Relaxed point defects in BiZnO3 (R3)

Each is one defect in a periodic cell, named by the atoms that it adds and removes. Nearby atoms may have rearranged, and its site needn't be the most stable one. Unless it was free, the lattice is the bulk crystal's, which may come from another functional.

One interstitial O atom (Bi12O37Zn12, charge +5, atomic moments summing to 0.9 μB), loosely relaxed in r2SCAN:
61
Lattice="5.5682 -6.4296 -4.7222 -2.7841 8.037 -4.7222 5.5682 6.4296 4.7222" pbc="T T T"
Bi 2.837 1.733 -9.306
O 3.605 2.605 -7.37
Zn 2.772 4.658 -7.041
O 4.417 -1.601 -6.37
O 4.778 4.748 -6.383
O 1.49 3.192 -6.201
O 5.093 1.272 -5.725
Bi 2.91 1.646 -5.534
Bi -0.079 6.347 -5.495
Bi 5.568 6.505 -5.427
Bi 5.618 3.286 -4.876
Bi 2.777 -1.584 -4.494
O 6.366 -1.645 -4.162
O 3.62 3.219 -4.179
O 3.803 6.447 -4.083
O 0.793 7.856 -4.064
O 0.788 5.003 -3.994
O 4.302 -3.6 -3.912
Zn 5.52 0.195 -3.899
O 1.092 1.596 -3.893
O 6.857 1.751 -3.866
O 6.42 5.043 -3.945
O -1.582 6.345 -3.926
O 3.527 0.45 -3.809
O 6.244 7.79 -3.822
Zn 2.78 4.869 -3.362
Zn -0.046 9.671 -3.394
Zn 5.537 9.605 -3.219
Zn 8.355 4.861 -3.048
Zn 0.009 6.365 -2.422
Zn 8.285 1.668 -2.309
Zn 5.665 6.464 -2.264
Zn 2.611 1.545 -2.21
O 1.971 3.653 -1.89
O 1.611 -0.257 -1.799
O 4.5 4.875 -1.67
O 2.006 6.327 -1.713
O 1.636 9.686 -1.702
O 4.691 11.009 -1.669
O 4.649 -1.546 -1.647
O 7.248 0.027 -1.623
O 4.669 1.552 -1.617
O 7.51 3.434 -1.592
O 4.726 8.195 -1.589
O 7.57 6.256 -1.504
Bi -0.013 3.218 -0.882
Bi 2.769 8.074 -0.787
Bi 5.582 3.264 -0.741
Bi 5.508 0.004 -0.308
O 1.477 1.835 -0.249
Bi 2.779 4.839 -0.23
Bi 5.549 9.583 -0.037
O 6.37 1.741 0.68
O 3.853 3.232 0.675
O 3.575 6.602 0.671
O 3.575 9.544 0.705
O 6.151 4.631 0.799
Zn 5.448 6.43 1.625
Zn 5.503 3.319 2.364
O 4.636 7.908 2.971
O 4.666 5.009 3.12

Bi in place of one Zn atom (Bi13O36Zn11, charge +1), loosely relaxed in r2SCAN:
60
Lattice="5.5682 -6.4296 -4.7222 -2.7841 8.037 -4.7222 5.5682 6.4296 4.7222" pbc="T T T"
O 4.706 1.761 -6.458
O 1.731 3.156 -6.437
O 4.732 4.66 -6.423
O 4.412 -1.592 -6.292
Bi 2.81 1.599 -5.53
Bi 5.551 6.394 -5.481
Bi 5.486 -3.177 -5.405
Bi -0.033 6.366 -5.411
Bi 5.582 3.207 -4.655
Bi 8.317 8.008 -4.685
Bi 2.802 8.053 -4.696
Bi 2.782 -1.569 -4.562
Bi 0.01 3.173 -4.618
O 0.559 8.025 -4.215
O 3.876 0.45 -3.992
O 1.3 1.255 -3.972
O 6.866 1.442 -4.003
O 3.275 3.083 -3.974
O 6.541 5.153 -3.993
O 3.991 6.171 -4.019
O 6.118 7.862 -3.993
O 3.967 -3.428 -3.929
O 6.171 -1.784 -3.919
O 0.91 5.206 -3.92
O -1.575 6.236 -3.916
Zn 5.716 0.003 -3.204
Zn 2.749 4.899 -3.179
Zn -0.014 9.658 -3.158
Zn 8.351 4.831 -3.105
Zn 5.555 9.607 -3.139
Zn 5.535 -3.166 -2.365
Zn 8.379 1.617 -2.436
Zn -0.023 6.393 -2.368
Zn 5.559 6.407 -2.446
Bi 2.801 1.606 -2.265
O 1.52 -0.347 -1.769
O 5.121 1.494 -1.786
O 4.61 -1.445 -1.675
O 7.299 -0.093 -1.717
O 1.715 3.658 -1.737
O 4.493 4.738 -1.713
O 7.533 6.298 -1.664
O 1.98 6.403 -1.719
O 4.72 8.205 -1.67
O 1.67 9.646 -1.691
O 7.556 3.425 -1.605
O 4.782 11.043 -1.591
Bi 2.813 8.087 -0.763
Bi 5.644 3.234 -0.725
Bi 2.796 4.838 0.033
O 3.877 2.884 0.431
O 1.025 1.928 0.554
O 3.783 6.844 0.705
O 3.415 9.567 0.71
O 6.514 1.983 0.8
O 6.103 4.635 0.775
Zn 5.502 6.379 1.533
Zn 5.627 3.201 2.345
O 4.62 4.917 2.994
O 4.775 7.975 3.005

Bi in place of one Zn atom (Bi13O36Zn11, charge +3), loosely relaxed in r2SCAN:
60
Lattice="5.5682 -6.4296 -4.7222 -2.7841 8.037 -4.7222 5.5682 6.4296 4.7222" pbc="T T T"
O 4.751 1.777 -6.522
O 1.733 3.163 -6.492
O 4.74 4.694 -6.386
O 4.386 -1.61 -6.312
Bi 2.83 1.625 -5.598
Bi 5.57 6.396 -5.456
Bi 5.473 -3.195 -5.428
Bi -0.033 6.324 -5.435
Bi 5.574 3.205 -4.681
Bi 8.317 8.039 -4.677
Bi 2.783 -1.561 -4.599
Bi 0.031 3.145 -4.619
O 0.824 8.021 -4.254
O 3.89 0.504 -4.067
O 3.795 6.405 -4.085
O 3.918 -3.44 -3.972
O 1.306 1.204 -4.011
O 6.913 1.469 -3.993
O 3.254 3.134 -4.016
O 6.118 7.833 -3.982
O 6.142 -1.786 -3.943
O 0.892 5.207 -3.936
O 6.444 5.151 -3.946
O -1.543 6.292 -3.929
Zn 5.716 0.035 -3.402
Zn 2.728 4.955 -3.188
Zn 0.04 9.633 -3.185
Zn 5.526 9.577 -3.156
Zn 8.346 4.857 -3.139
Zn 8.42 1.671 -2.481
Zn 5.586 -3.207 -2.429
Zn 5.614 6.444 -2.376
Bi 2.746 1.64 -2.343
Zn -0.024 6.342 -2.35
Zn 2.806 11.238 -2.311
O 5.121 1.448 -1.82
O 1.679 3.657 -1.766
O 4.649 -1.432 -1.692
O 1.549 -0.34 -1.739
O 7.249 -0.098 -1.704
O 4.48 4.786 -1.736
O 7.57 6.301 -1.707
O 1.957 6.373 -1.679
O 4.755 8.201 -1.658
O 1.672 9.671 -1.684
O 7.523 3.42 -1.596
O 4.767 11.007 -1.642
Bi 2.825 8.085 -0.8
Bi 5.605 3.242 -0.748
Bi 5.579 -0.011 -0.255
Bi 2.773 4.848 0.011
O 3.867 2.89 0.39
O 1.03 1.953 0.605
O 6.409 1.682 0.684
O 3.796 6.819 0.677
O 3.43 9.579 0.696
O 6.135 4.483 0.85
Zn 5.505 6.313 1.521
O 4.626 4.941 3.016
O 4.781 7.951 2.99

Bi in place of one Zn atom (Bi13O36Zn11, charge -1), loosely relaxed in r2SCAN:
60
Lattice="5.5682 -6.4296 -4.7222 -2.7841 8.037 -4.7222 5.5682 6.4296 4.7222" pbc="T T T"
O 5.052 1.788 -6.538
O 1.497 3.423 -6.399
O 4.712 4.68 -6.37
O 4.413 -1.541 -6.291
Bi 2.783 1.613 -5.878
Bi 5.438 -3.144 -5.377
Bi -0.067 6.372 -5.447
Bi 5.567 6.362 -5.401
Bi 5.516 3.088 -4.705
Bi 2.724 8.007 -4.678
Bi 2.727 -1.439 -4.577
Bi 0.162 3.224 -4.578
O 0.423 8.202 -4.545
O 3.944 0.549 -4.071
O 1.265 1.214 -4.097
O 6.551 5.047 -4.075
O 3.859 -3.368 -4.028
O 6.904 1.416 -3.958
O 3.175 3.172 -4.044
O 6.423 -4.437 -3.949
O 6.165 -1.744 -3.912
O 0.971 5.409 -3.875
O 4.085 6.248 -3.872
O -1.61 6.282 -3.9
O 6.291 7.858 -3.943
Zn 5.69 0.005 -3.187
Zn 2.8 4.92 -3.156
Zn -0.04 9.62 -3.191
Zn 8.329 4.802 -3.119
Zn 5.576 9.634 -3.104
Bi 2.792 1.606 -2.462
Zn 5.525 -3.16 -2.357
Zn 8.377 1.602 -2.391
Zn 5.547 6.336 -2.357
Zn 2.781 11.231 -2.372
Zn 0.032 6.376 -2.315
O 1.562 -0.411 -1.98
O 4.607 -1.449 -1.691
O 5.118 1.431 -1.747
O 1.653 3.656 -1.698
O 4.464 4.639 -1.668
O 7.39 6.02 -1.677
O 7.28 -0.115 -1.602
O 7.554 3.313 -1.596
O 2.096 6.383 -1.644
O 4.807 8.19 -1.567
O 1.775 9.642 -1.634
O 4.655 11.072 -1.538
Bi 5.666 3.161 -0.706
Bi 2.878 8.112 -0.696
Bi 2.798 4.797 0.06
O 3.952 2.875 0.598
O 6.54 1.87 0.796
O 6.093 4.566 0.773
O 3.764 6.774 0.76
O 3.488 9.531 0.78
Zn 5.518 6.365 1.472
O 4.59 4.946 2.987
O 4.791 8.006 2.988
Bi 5.568 6.436 4.645

Bi in place of one Zn atom (Bi13O36Zn11, charge -3), loosely relaxed in r2SCAN:
60
Lattice="5.5682 -6.4296 -4.7222 -2.7841 8.037 -4.7222 5.5682 6.4296 4.7222" pbc="T T T"
Zn 2.737 4.828 -7.052
O 4.981 1.816 -6.637
O 1.492 3.341 -6.383
O 4.718 4.731 -6.368
O 4.48 -1.458 -6.258
Bi 2.722 1.467 -5.965
Bi -0.082 6.295 -5.458
Bi 5.62 6.395 -5.381
Bi 5.467 -3.065 -5.349
Bi 5.376 3.107 -4.792
Bi 2.657 8.068 -4.668
Bi 0.177 3.168 -4.578
O 3.906 0.586 -4.183
O 1.245 1.186 -4.191
O 6.497 4.974 -4.085
O 3.904 -3.376 -3.963
O 3.185 3.232 -3.999
O 6.384 -4.43 -3.905
O 6.168 -1.727 -3.853
O 6.892 1.534 -3.867
O -1.687 6.235 -3.943
O 4.101 6.349 -3.907
O 6.447 7.874 -3.942
O 0.946 5.41 -3.81
Zn 5.703 0.027 -3.27
Zn -0.046 9.632 -3.251
Zn 8.294 4.764 -3.114
Zn 2.801 4.986 -3.076
Zn 5.564 9.616 -3.126
Bi 2.81 1.531 -2.491
Zn 8.478 1.582 -2.349
Zn 0.055 6.418 -2.283
Zn 5.424 6.417 -2.276
O 1.693 -0.53 -2.181
O 4.973 1.094 -1.795
O 7.278 5.957 -1.697
O 1.781 9.622 -1.746
O 4.616 -1.605 -1.579
O 7.908 3.339 -1.565
O 1.735 3.694 -1.555
O 4.221 4.967 -1.607
O 1.97 6.481 -1.57
O 4.761 8.23 -1.575
O 4.654 11.029 -1.616
O 7.357 -0.071 -1.548
Bi 5.719 3.178 -1.099
Bi 2.82 8.15 -0.671
Bi 0.096 0.038 -0.148
O 3.033 0.154 0.08
Bi 8.225 4.863 0.146
Bi 2.915 4.748 0.151
O 3.959 2.784 0.515
O 6.608 1.874 0.62
O 6.023 4.503 0.629
O 3.516 9.601 0.685
O 3.788 6.877 0.807
Zn 5.556 6.279 1.372
Zn 5.562 3.099 2.082
O 4.601 4.945 2.921
O 4.936 8.102 2.948

Bi in place of one O atom (Bi13O35Zn12, charge +1), loosely relaxed in r2SCAN:
60
Lattice="5.5682 -6.4296 -4.7222 -2.7841 8.037 -4.7222 5.5682 6.4296 4.7222" pbc="T T T"
O 4.615 -1.651 -6.725
O 1.445 3.444 -6.557
O 4.973 2.033 -6.455
Bi 2.763 1.469 -5.716
Bi 5.815 6.353 -5.676
Bi -0.049 6.539 -5.469
Bi 3.066 4.753 -5.424
Bi 5.579 -6.296 -4.662
Bi 0.049 3.178 -4.675
Bi 2.958 8.095 -4.671
Bi 5.77 3.036 -4.59
O 1.315 5.226 -4.263
O 5.824 -1.65 -4.203
O 1.202 1.346 -4.093
O 6.693 5.074 -4.101
O 6.127 7.745 -4.07
O 3.799 0.521 -4.043
O 6.841 1.327 -3.981
O 3.231 3.224 -3.997
O 0.726 7.878 -4.013
O 6.567 -4.161 -3.939
O 4.005 6.033 -3.886
O -1.496 6.377 -3.904
Zn 8.462 4.823 -3.258
Zn 0.013 9.558 -3.305
Zn 5.53 9.501 -3.204
Zn 4.917 -3.056 -3.062
Zn 5.507 0.058 -3.126
Zn 2.81 4.863 -2.672
Zn 2.788 1.595 -2.595
Zn 5.661 6.217 -2.558
Zn 0.041 6.63 -2.361
Zn 8.322 1.61 -2.31
Zn 2.85 11.238 -2.28
O 4.543 -1.421 -1.857
O 7.191 0.028 -1.709
O 7.492 5.977 -1.728
O 4.767 8.163 -1.656
O 1.744 0.115 -1.622
O 4.709 1.527 -1.562
O 1.987 3.34 -1.642
O 7.349 3.29 -1.618
O 1.918 6.295 -1.571
O 4.707 11.237 -1.575
O 4.43 4.803 -1.462
O 1.847 9.583 -1.487
Bi -0.002 3.215 -1.005
Bi 2.92 7.953 -0.676
Bi 5.507 3.228 -0.62
Bi 8.3 4.807 -0.049
O 9.373 2.713 0.245
Bi 2.604 4.753 0.292
O 6.267 4.657 0.762
O 3.745 6.624 0.755
O 3.441 9.373 0.849
O 6.5 1.946 0.867
O 4.005 3.052 0.992
Zn 5.62 6.416 1.523
O 4.837 7.849 2.897
O 5.024 5.111 3.124

Bi in place of one O atom (Bi13O35Zn12, charge +3), loosely relaxed in r2SCAN:
60
Lattice="5.5682 -6.4296 -4.7222 -2.7841 8.037 -4.7222 5.5682 6.4296 4.7222" pbc="T T T"
Bi 2.8 1.68 -9.283
O 4.553 1.781 -6.473
O 1.582 2.942 -6.384
Bi 5.786 6.395 -5.693
Bi 2.999 4.657 -5.506
Bi -0.027 6.514 -5.454
Bi 2.747 1.432 -5.418
Bi 5.787 3.22 -4.785
Bi 2.988 8.107 -4.639
O 5.85 -1.436 -4.413
O 1.3 5.109 -4.303
O 3.964 -3.67 -4.233
O 3.326 3.111 -4.079
O 6.109 7.744 -4.076
O 1.155 1.361 -3.985
O 6.703 1.513 -4.022
O 6.663 5.086 -3.983
O 3.974 5.936 -4.016
O -1.531 6.277 -3.989
O 6.704 -3.957 -3.889
O 0.719 7.808 -3.925
O 3.68 0.412 -3.844
Zn 0.065 9.558 -3.445
Zn 8.448 4.795 -3.257
Zn 5.596 9.521 -3.168
Zn 5.158 -2.679 -3.119
Zn 5.529 0.2 -3.109
Zn 2.815 4.893 -2.716
Zn 5.645 6.289 -2.538
Zn 2.805 1.57 -2.379
Zn 8.308 1.624 -2.38
Zn -0.064 6.522 -2.322
Zn 2.932 11.251 -2.344
O -0.95 4.644 -2.119
O 4.605 -1.336 -1.788
O 7.181 0.06 -1.73
O 2.023 3.342 -1.695
O 7.58 6.194 -1.71
O 4.692 8.129 -1.703
O 1.76 9.529 -1.676
O 4.864 11.187 -1.683
O 7.402 3.361 -1.631
O 1.872 6.284 -1.61
O 1.732 0.127 -1.49
O 4.724 1.522 -1.509
O 4.457 4.838 -1.51
Bi 0.035 3.181 -1.012
Bi 2.84 7.929 -0.736
Bi 5.526 3.259 -0.646
Bi 8.324 4.715 -0.052
Bi 5.519 9.571 0.062
Bi 2.611 4.748 0.253
O 3.334 9.379 0.74
O 6.577 1.997 0.802
O 6.295 4.7 0.754
O 3.661 6.676 0.784
O 4.064 3.083 0.948
Zn 5.566 6.398 1.596
O 4.79 7.837 2.963
O 5.046 5.108 3.193

Bi in place of one O atom (Bi13O35Zn12, charge +5), loosely relaxed in r2SCAN:
60
Lattice="5.5682 -6.4296 -4.7222 -2.7841 8.037 -4.7222 5.5682 6.4296 4.7222" pbc="T T T"
Bi 2.833 1.664 -9.303
O 4.374 -1.688 -6.541
O 4.587 1.87 -6.487
O 1.61 3.055 -6.436
Bi 5.809 6.451 -5.694
Bi 2.766 1.484 -5.483
Bi 0.004 6.492 -5.502
Bi 3.095 4.705 -5.332
Bi 5.816 3.229 -4.74
O 3.726 -3.411 -4.283
O 5.939 -1.631 -4.23
O 1.314 5.081 -4.225
O 3.657 0.046 -4.11
O 6.102 7.849 -4.1
O 1.242 1.383 -3.997
O 6.707 1.49 -4.008
O 3.425 2.952 -4.016
O 6.663 5.166 -3.985
O -1.387 6.22 -3.952
O 0.742 7.841 -3.991
O 6.496 -4.229 -3.945
O 3.952 6.006 -3.84
Zn 0.014 9.558 -3.455
Zn 8.475 4.817 -3.411
Zn 5.538 0.084 -3.164
Zn 5.509 9.573 -3.182
Zn 5.108 -2.978 -3.015
Zn 2.745 4.989 -2.599
Zn 5.609 6.341 -2.557
Zn 2.77 1.628 -2.387
Zn 8.346 1.616 -2.38
Zn -0.045 6.624 -2.377
Zn 2.892 11.202 -2.318
O 4.655 -1.469 -1.781
O 7.211 0.057 -1.787
O 7.364 3.369 -1.682
O 7.559 6.231 -1.744
O 4.71 8.158 -1.691
O 4.842 11.129 -1.661
O 1.753 0.102 -1.558
O 4.694 1.486 -1.625
O 2.016 3.39 -1.648
O 1.779 9.547 -1.647
O 1.789 6.321 -1.504
O 4.427 4.853 -1.427
Bi 0.058 3.24 -0.977
Bi 5.484 3.221 -0.679
Bi 2.854 7.959 -0.719
Bi 8.311 4.751 -0.293
Bi 5.75 0.062 0.025
Bi 5.542 9.575 0.026
Bi 2.698 4.835 0.346
O 6.442 4.711 0.675
O 6.482 1.994 0.789
O 3.762 6.743 0.791
O 3.369 9.395 0.777
O 4.024 3.072 0.935
Zn 5.672 6.399 1.589
O 5.05 5.072 3.082
O 4.817 7.88 3.054

Bi in place of one O atom (Bi13O35Zn12, charge +7), loosely relaxed in r2SCAN:
60
Lattice="5.5682 -6.4296 -4.7222 -2.7841 8.037 -4.7222 5.5682 6.4296 4.7222" pbc="T T T"
Bi 2.816 1.779 -9.308
Bi 3.48 4.744 -6.862
O 1.835 3.215 -6.62
O 4.514 -1.653 -6.414
O 4.729 1.823 -6.34
Bi 5.875 6.356 -5.666
Bi 2.824 1.569 -5.414
Bi -0.072 6.56 -5.168
Bi 5.676 3.173 -4.628
Bi 0.029 3.156 -4.544
O 3.726 -3.429 -4.345
O 3.764 0.034 -4.151
O 3.826 6.253 -4.17
O 6.217 7.692 -4.098
O 6.816 1.491 -4.004
O 3.468 3.035 -3.98
O 1.351 1.345 -3.893
O 6.53 5.12 -3.916
O 1.09 7.901 -3.946
O 6.043 -1.862 -3.836
O 0.819 5.175 -3.822
O -1.597 6.473 -3.75
Zn 5.609 0.046 -3.367
Zn 8.401 4.892 -3.449
Zn 5.282 9.153 -3.4
Zn 0.478 9.618 -3.339
Zn 2.731 4.87 -3.17
Zn 3.512 -3.201 -2.519
Zn 8.462 1.641 -2.489
Zn 5.589 6.331 -2.5
Zn 2.755 1.659 -2.335
Zn 0.031 6.464 -2.186
O 7.18 -0.019 -1.801
O 7.472 3.374 -1.753
O 4.493 -1.626 -1.66
O 4.738 1.417 -1.687
O 1.973 3.475 -1.733
O 7.57 6.3 -1.706
O 4.787 8.162 -1.729
O 4.491 4.782 -1.625
O 1.986 6.341 -1.599
O 1.717 9.713 -1.643
O 4.723 11.234 -1.472
O 1.83 0.122 -1.423
Bi 0.131 3.25 -0.787
Bi 5.604 3.174 -0.764
Bi 2.872 8.087 -0.835
Bi 8.374 4.821 -0.358
Bi 5.679 -0.133 -0.317
Bi 2.901 4.946 0.032
O 6.37 1.646 0.631
O 6.568 4.586 0.681
O 3.848 6.852 0.708
O 3.453 9.535 0.689
O 1.388 2.122 0.807
O 4.24 3.232 0.865
Zn 5.724 6.4 1.605
Zn 5.68 3.316 2.393
O 4.879 8.033 2.959
O 5.112 5.163 3.114

Bi in place of one O atom (Bi13O35Zn12, charge +6, atomic moments summing to 0.9 μB), loosely relaxed in r2SCAN:
60
Lattice="5.5682 -6.4296 -4.7222 -2.7841 8.037 -4.7222 5.5682 6.4296 4.7222" pbc="T T T"
Bi 2.845 1.687 -9.295
O 4.374 -1.702 -6.543
O 4.628 1.873 -6.467
O 1.639 3.067 -6.412
Bi 5.841 6.449 -5.676
Bi 2.779 1.473 -5.482
Bi -0.005 6.464 -5.52
Bi 3.096 4.69 -5.337
Bi 5.819 3.193 -4.699
O 3.725 -3.408 -4.268
O 5.956 -1.633 -4.236
O 1.314 5.067 -4.234
O 3.663 0.03 -4.121
O 6.127 7.86 -4.093
O 1.259 1.367 -3.986
O 6.732 1.462 -3.982
O 3.443 2.954 -4.009
O 6.617 5.18 -3.97
O 0.82 7.833 -4.008
O 6.52 -4.225 -3.936
O -1.35 6.246 -3.927
O 3.867 6.167 -3.865
Zn 8.462 4.854 -3.429
Zn 0.054 9.548 -3.401
Zn 5.519 0.076 -3.2
Zn 5.503 9.568 -3.184
Zn 5.129 -2.969 -3.023
Zn 2.718 5.019 -2.616
Zn 5.602 6.378 -2.541
Zn 2.748 1.635 -2.391
Zn 8.341 1.622 -2.395
Zn -0.041 6.593 -2.344
Zn 2.881 11.197 -2.322
O 4.667 -1.47 -1.768
O 7.571 6.225 -1.753
O 7.158 0.064 -1.75
O 2.011 3.408 -1.652
O 7.354 3.354 -1.686
O 4.728 8.159 -1.676
O 1.749 9.548 -1.652
O 4.828 11.098 -1.666
O 4.676 1.488 -1.64
O 1.768 0.095 -1.547
O 4.415 4.868 -1.48
O 1.782 6.324 -1.488
Bi 0.059 3.23 -0.981
Bi 5.464 3.23 -0.703
Bi 2.856 7.969 -0.725
Bi 8.307 4.74 -0.304
Bi 5.71 0.064 -0.053
Bi 5.545 9.553 0.044
Bi 2.694 4.836 0.331
O 6.436 4.669 0.675
O 6.452 1.921 0.77
O 3.746 6.749 0.809
O 3.35 9.425 0.758
O 4.034 3.08 0.921
Zn 5.671 6.385 1.594
O 5.077 5.062 3.099
O 4.815 7.871 3.058

Zn in place of one Bi atom (Bi11O36Zn13, charge +1), loosely relaxed in r2SCAN:
60
Lattice="5.5682 -6.4296 -4.7222 -2.7841 8.037 -4.7222 5.5682 6.4296 4.7222" pbc="T T T"
Zn 2.771 1.612 -9.362
O 4.467 -1.705 -6.372
O 4.752 1.792 -6.44
O 1.698 3.22 -6.382
O 4.79 4.768 -6.349
Bi 2.816 1.645 -5.518
Bi -0.136 6.481 -5.443
Bi 5.686 6.508 -5.44
Bi 2.808 -1.593 -4.67
Bi 5.586 3.236 -4.685
Bi 0.02 3.219 -4.641
O 3.832 0.42 -4.068
O 0.85 7.974 -4.095
O 6.422 -4.723 -4.014
O 3.925 -3.455 -3.991
O 1.266 1.355 -4.035
O 6.862 1.382 -3.996
O 3.37 3.155 -4.006
O 0.852 5.262 -3.951
O -1.67 6.511 -3.97
O 3.868 6.475 -4.043
O 6.428 7.911 -4.039
O 6.137 -1.884 -3.942
O 6.432 5.212 -3.906
Zn 5.624 -0.031 -3.398
Zn 2.739 4.909 -3.185
Zn 8.366 4.959 -3.22
Zn 5.602 9.546 -3.211
Zn -0.057 9.595 -3.24
Zn 2.749 1.629 -2.49
Zn 8.358 1.695 -2.482
Zn 5.589 -3.247 -2.413
Zn -0.034 6.372 -2.354
Zn 5.644 6.452 -2.353
O 4.649 -1.424 -1.654
O 7.22 -0.053 -1.689
O 1.721 -0.011 -1.749
O 4.788 1.459 -1.715
O 1.853 3.36 -1.662
O 4.447 4.795 -1.71
O 1.964 6.313 -1.681
O 7.591 6.311 -1.684
O 4.76 8.216 -1.72
O 1.703 9.622 -1.691
O 4.72 11.135 -1.657
O 7.427 3.383 -1.648
Bi 2.825 8.063 -0.794
Bi -0.033 3.052 -0.716
Bi 5.536 3.223 -0.737
Bi 5.549 -0.017 -0.246
Bi 2.758 4.824 0.033
O 6.446 1.676 0.642
O 3.819 6.803 0.639
O 3.947 2.972 0.677
O 3.359 9.59 0.692
O 6.165 4.56 0.779
Zn 5.581 6.43 1.664
Zn 5.532 3.216 2.345
O 4.691 7.903 2.945
O 4.724 4.974 3.013

Zn in place of one Bi atom (Bi11O36Zn13, charge +3), loosely relaxed in r2SCAN:
60
Lattice="5.5682 -6.4296 -4.7222 -2.7841 8.037 -4.7222 5.5682 6.4296 4.7222" pbc="T T T"
Zn 2.803 1.688 -9.344
Zn 2.883 4.82 -7.065
O 4.451 -1.707 -6.4
O 4.72 1.76 -6.373
O 1.685 3.241 -6.404
O 4.839 4.764 -6.352
Bi 2.768 1.629 -5.51
Bi -0.136 6.498 -5.481
Bi 5.737 6.533 -5.471
Bi -0.018 3.232 -4.692
Bi 5.588 3.229 -4.677
O 3.765 -3.289 -4.071
O 3.672 0.101 -4.122
O 0.841 7.954 -4.064
O 1.217 1.388 -4.044
O 6.802 1.355 -4.006
O 3.386 3.016 -3.954
O 0.828 5.236 -3.967
O 3.907 6.417 -4.033
O -1.66 6.546 -3.996
O 6.454 7.926 -4.034
O 6.405 -4.644 -3.933
O 6.134 -1.884 -3.93
O 6.464 5.223 -3.947
Zn 5.541 -0.059 -3.372
Zn 8.389 4.98 -3.447
Zn 2.722 4.857 -3.158
Zn -0.021 9.617 -3.214
Zn 5.589 9.568 -3.237
Zn 8.393 1.634 -2.5
Zn 2.698 1.642 -2.424
Zn -0.011 6.424 -2.4
Zn 5.575 6.439 -2.408
Zn 2.746 11.201 -2.362
O 7.245 -0.059 -1.675
O 1.684 0.058 -1.682
O 4.768 1.402 -1.739
O 7.446 3.36 -1.705
O 4.455 4.766 -1.691
O 1.964 6.266 -1.668
O 7.571 6.255 -1.696
O 4.734 8.203 -1.722
O 1.665 9.582 -1.675
O 4.666 -1.449 -1.638
O 1.867 3.381 -1.64
O 4.682 11.129 -1.646
Bi 5.54 3.17 -0.779
Bi 2.806 8.021 -0.792
Bi -0.009 3.08 -0.691
Bi 5.567 -0.06 -0.214
Bi 8.353 4.789 -0.245
Bi 2.775 4.84 0.078
O 6.457 1.689 0.626
O 6.426 4.608 0.646
O 4.062 3.022 0.733
O 3.806 6.81 0.697
O 3.36 9.561 0.678
Zn 5.61 6.438 1.684
O 4.748 4.954 2.911
O 4.713 7.895 3.041

Zn in place of one Bi atom (Bi11O36Zn13, charge -1), loosely relaxed in r2SCAN:
60
Lattice="5.5682 -6.4296 -4.7222 -2.7841 8.037 -4.7222 5.5682 6.4296 4.7222" pbc="T T T"
Zn 2.77 1.617 -9.394
O 4.488 -1.679 -6.428
O 4.69 1.779 -6.418
O 1.68 3.201 -6.412
O 4.771 4.707 -6.417
Bi 2.779 1.619 -5.507
Bi 5.688 6.452 -5.481
Bi -0.128 6.532 -5.449
Bi 2.795 -1.605 -4.685
Bi 5.57 3.207 -4.688
Bi 0.012 3.257 -4.684
Bi 2.778 7.994 -4.719
O 6.439 7.889 -4.072
O 6.386 -4.706 -4.043
O 3.944 -3.445 -4.01
O 6.138 -1.854 -3.966
O 3.801 0.395 -4.048
O 6.829 1.344 -4.021
O 1.231 1.375 -4.045
O 3.338 3.119 -4.024
O 6.548 5.147 -3.996
O 0.89 5.248 -3.976
O 4.084 6.25 -3.991
O -1.728 6.471 -4.026
O 0.604 7.924 -3.985
Zn 5.633 9.536 -3.258
Zn 5.585 -0.032 -3.198
Zn 2.777 4.872 -3.196
Zn 8.395 4.924 -3.236
Zn -0.122 9.63 -3.242
Zn 2.79 1.629 -2.47
Zn 8.349 1.622 -2.463
Zn 5.519 -3.196 -2.419
Zn -0.003 6.445 -2.424
Zn 5.601 6.391 -2.439
O 1.687 0.024 -1.755
O 4.725 8.207 -1.761
O 4.598 -1.429 -1.684
O 7.293 -0.077 -1.702
O 4.788 1.497 -1.74
O 1.868 3.362 -1.664
O 7.454 3.369 -1.689
O 4.46 4.738 -1.704
O 2.01 6.314 -1.723
O 7.548 6.301 -1.697
O 1.7 9.569 -1.699
O 4.721 11.183 -1.625
Bi 2.835 8.04 -0.769
Bi -0.04 3.086 -0.737
Bi 5.574 3.189 -0.74
Bi 2.784 4.808 0.045
O 6.548 1.936 0.745
O 3.958 2.948 0.677
O 6.151 4.668 0.695
O 3.814 6.797 0.655
O 3.37 9.554 0.69
Zn 5.585 6.429 1.643
Zn 5.573 3.181 2.283
O 4.705 4.931 2.934
O 4.705 7.9 2.96
